Relaxed point defects in HgZn2Be2Te5 (I-4m2)

Each is one defect in a periodic cell, named by the atoms that it adds and removes. Nearby atoms may have rearranged, and its site needn't be the most stable one. Unless it was free, the lattice is the bulk crystal's, which may come from another functional.

One interstitial H atom (Be18HHg9Te45Zn18, charge +1), loosely relaxed in r2SCAN+rVV10:
91
Lattice="12.6175 0 0 0 12.6175 0 6.3088 6.3088 15.2374" pbc="T T T"
Hg 12.621 8.54 0.024
Hg 8.368 12.592 0.048
Hg 4.279 4.208 0.082
Hg 8.353 4.204 0.082
Hg 4.256 12.596 0.052
H 12.603 3.597 1.595
Te 4.222 6.332 1.844
Te 8.396 6.331 1.844
Te 12.615 6.347 1.839
Te 12.615 10.634 1.844
Te 4.207 2.09 1.87
Te 8.415 2.084 1.869
Te 4.209 10.485 1.853
Te 8.404 10.483 1.852
Te 12.618 1.936 1.965
Zn 6.311 2.093 3.416
Zn 2.133 6.281 3.378
Zn 6.308 6.301 3.407
Zn 10.483 6.282 3.378
Zn 2.111 10.504 3.389
Zn 6.306 10.505 3.404
Zn 10.5 10.502 3.388
Zn 2.168 2.065 3.484
Zn 10.453 2.056 3.488
Te 2.094 8.39 4.942
Te 10.522 8.392 4.942
Te 2.104 4.204 4.967
Te 6.309 4.201 4.97
Te 10.516 4.201 4.962
Te 6.309 8.403 4.967
Te 2.114 12.576 5
Te 6.307 12.603 4.976
Te 10.502 12.571 5.004
Be 4.212 4.2 6.297
Be 8.408 4.2 6.293
Be 12.617 4.201 6.291
Be 4.204 8.4 6.285
Be 8.413 8.4 6.286
Be 12.617 8.396 6.279
Be 4.219 12.599 6.315
Be 8.396 12.598 6.313
Be 12.618 12.597 6.311
Te 4.2 6.303 7.636
Te 8.411 6.301 7.631
Te 12.614 6.302 7.629
Te 4.205 10.495 7.642
Te 8.409 10.498 7.641
Te 12.616 10.493 7.634
Te 4.21 14.715 7.639
Te 8.404 14.715 7.634
Te 12.614 14.717 7.621
Be 6.307 6.303 8.971
Be 10.513 6.302 8.973
Be 14.714 6.303 8.975
Be 6.307 10.506 8.982
Be 10.514 10.508 8.975
Be 14.715 10.51 8.976
Be 6.309 14.718 8.99
Be 10.514 14.724 8.963
Be 14.713 14.725 8.964
Te 6.307 8.404 10.303
Te 10.519 8.408 10.297
Te 14.71 8.409 10.3
Te 6.306 12.608 10.316
Te 10.526 12.625 10.281
Te 14.7 12.628 10.285
Te 6.306 16.83 10.307
Te 10.511 16.819 10.296
Te 14.714 16.82 10.298
Zn 8.405 8.403 11.842
Zn 16.826 8.405 11.839
Zn 8.436 12.638 11.845
Zn 16.793 12.644 11.846
Zn 12.611 8.406 11.875
Zn 12.611 12.611 11.873
Zn 8.41 16.824 11.864
Zn 12.611 16.816 11.863
Zn 16.817 16.821 11.861
Te 8.49 6.321 13.397
Te 12.62 6.3 13.41
Te 16.748 6.319 13.392
Te 8.535 10.515 13.378
Te 12.622 10.503 13.42
Te 16.706 10.517 13.378
Te 8.404 14.727 13.416
Te 12.619 14.714 13.405
Te 16.835 14.729 13.418
Hg 6.31 11.11 14.801
Hg 6.309 6.255 15.037
Hg 10.522 14.727 15.221
Hg 14.721 14.724 15.221

One interstitial H atom (Be18HHg9Te45Zn18, charge -1), loosely relaxed in r2SCAN+rVV10:
91
Lattice="12.6175 0 0 0 12.6175 0 6.3088 6.3088 15.2374" pbc="T T T"
Hg 12.615 8.415 0.003
Hg 8.418 12.608 0.039
Hg 8.45 8.425 0.058
Te 4.19 2.113 1.825
Te 8.403 2.127 1.833
Te 12.605 2.121 1.825
Te 4.197 6.291 1.773
Te 12.605 6.284 1.801
Te 4.201 10.538 1.819
Te 12.616 10.535 1.816
Te 8.366 6.305 1.853
Te 8.372 10.527 1.877
Zn 2.111 6.281 3.322
Zn 10.497 6.27 3.331
Zn 10.509 10.557 3.346
Zn 2.09 2.096 3.371
Zn 6.293 2.116 3.375
Zn 10.506 2.111 3.374
Zn 6.235 6.371 3.399
Zn 6.252 10.447 3.44
Zn 2.104 10.516 3.36
Te 10.645 8.41 4.821
Te 2.101 4.205 4.936
Te 6.304 4.221 4.938
Te 10.517 4.207 4.945
Te 2.153 8.382 4.882
Te 2.09 12.613 4.945
Te 6.29 12.63 4.936
Te 6.301 8.391 4.983
Te 10.505 12.63 4.952
Be 4.222 8.407 6.207
Be 12.708 8.395 6.173
Be 4.208 4.211 6.267
Be 8.411 4.227 6.271
Be 12.623 4.203 6.279
Be 4.197 12.621 6.277
Be 12.602 12.611 6.285
Be 8.398 12.671 6.269
Be 9.219 8.483 6.781
Te 4.2 6.314 7.607
Te 12.618 6.305 7.611
H 10.369 8.551 7.614
Te 4.165 10.511 7.61
Te 12.637 10.467 7.567
Te 8.315 10.611 7.62
Te 4.193 14.728 7.615
Te 12.609 14.722 7.625
Te 8.408 14.757 7.622
Te 8.456 6.286 7.663
Be 10.442 9.7 8.446
Be 6.311 6.322 8.945
Be 14.716 6.3 8.95
Be 6.25 10.531 8.964
Be 14.694 10.514 8.96
Be 6.297 14.728 8.956
Be 10.512 14.703 9.023
Be 14.709 14.716 8.964
Be 10.532 6.213 9.053
Te 6.289 8.422 10.276
Te 14.715 8.408 10.285
Te 6.282 12.638 10.3
Te 10.525 12.631 10.252
Te 14.694 12.622 10.296
Te 6.302 16.837 10.287
Te 10.54 16.773 10.346
Te 14.714 16.823 10.295
Te 10.516 8.273 10.404
Zn 8.466 12.68 11.793
Zn 12.542 12.708 11.837
Zn 8.366 8.427 11.876
Zn 12.65 8.442 11.9
Zn 16.809 8.416 11.86
Zn 16.794 12.629 11.862
Zn 8.403 16.83 11.866
Zn 12.637 16.823 11.908
Zn 16.819 16.829 11.864
Te 8.398 6.319 13.409
Te 12.641 6.329 13.426
Te 16.808 6.315 13.408
Te 16.802 10.518 13.402
Te 8.398 10.561 13.357
Te 12.619 10.572 13.378
Te 8.393 14.735 13.409
Te 16.813 14.729 13.411
Te 12.657 14.742 13.462
Hg 6.306 6.324 15.23
Hg 10.517 6.319 15.227
Hg 6.321 10.509 15.192
Hg 10.501 10.493 15.186
Hg 14.692 10.546 15.232
Hg 10.509 14.744 15.23

One interstitial H atom (Be18HHg9Te45Zn18, atomic moments summing to 0.6 μB), relaxed in r2SCAN+rVV10:
91
Lattice="12.6175 0 0 0 12.6175 0 6.3088 6.3088 15.2374" pbc="T T T"
Hg 4.231 0.026 0.047
Hg 8.406 0.03 0.043
Hg 4.216 4.265 0.036
Hg 8.431 4.263 0.032
Hg 12.621 8.145 0.075
H 12.612 3.004 1.005
Te 4.203 6.366 1.849
Te 8.413 6.364 1.847
Te 12.616 10.358 1.846
Te 4.196 2.144 1.856
Te 8.427 2.145 1.852
Te 12.615 6.071 1.882
Te 4.197 10.531 1.858
Te 8.41 10.535 1.856
Te 12.619 1.593 2.197
Zn 6.313 2.118 3.386
Zn 2.094 6.329 3.383
Zn 6.308 6.329 3.383
Zn 10.519 6.329 3.382
Zn 2.092 10.515 3.396
Zn 6.304 10.524 3.394
Zn 10.516 10.516 3.393
Zn 2.183 2.095 3.504
Zn 10.436 2.09 3.503
Te 2.118 4.234 4.977
Te 6.307 4.226 4.955
Te 10.496 4.232 4.971
Te 2.106 8.415 4.971
Te 6.307 8.423 4.967
Te 10.509 8.417 4.968
Te 2.14 12.584 5.023
Te 6.307 12.628 4.968
Te 10.476 12.581 5.023
Be 4.216 4.228 6.298
Be 8.399 4.227 6.295
Be 12.614 4.226 6.27
Be 4.209 8.42 6.299
Be 8.406 8.421 6.298
Be 12.615 8.416 6.287
Be 4.23 12.608 6.33
Be 8.384 12.608 6.327
Be 12.616 12.618 6.303
Te 4.207 6.326 7.648
Te 8.403 6.324 7.642
Te 12.614 6.313 7.627
Te 12.615 10.516 7.639
Te 4.21 14.743 7.637
Te 8.404 14.741 7.634
Te 12.615 14.752 7.603
Te 4.218 10.511 7.664
Te 8.393 10.513 7.662
Be 6.306 6.329 8.992
Be 10.514 6.316 8.973
Be 14.71 6.315 8.975
Be 6.305 10.523 9.011
Be 10.512 10.525 8.979
Be 14.716 10.525 8.981
Be 6.307 14.755 8.985
Be 10.522 14.757 8.954
Be 14.705 14.755 8.955
Te 6.304 8.423 10.325
Te 10.524 8.413 10.295
Te 14.7 8.413 10.295
Te 6.307 12.655 10.301
Te 10.538 12.659 10.26
Te 14.688 12.658 10.263
Te 10.504 16.842 10.309
Te 14.715 16.84 10.31
Te 6.303 16.856 10.324
Zn 16.798 8.448 11.849
Zn 8.445 12.736 11.812
Zn 16.785 12.735 11.81
Zn 8.426 8.444 11.853
Zn 12.61 8.422 11.887
Zn 12.612 12.621 11.869
Zn 12.607 16.839 11.874
Zn 8.405 16.885 11.894
Zn 16.815 16.884 11.893
Te 8.563 10.604 13.275
Te 16.686 10.605 13.276
Te 12.624 6.321 13.428
Te 8.441 6.369 13.435
Te 16.804 6.372 13.431
Te 12.628 10.527 13.427
Te 12.621 14.729 13.406
Te 8.382 14.772 13.43
Te 16.857 14.768 13.429
Hg 6.319 10.481 14.859
Hg 10.512 14.763 15.223
Hg 14.736 14.764 15.226
Hg 6.315 18.694 15.194
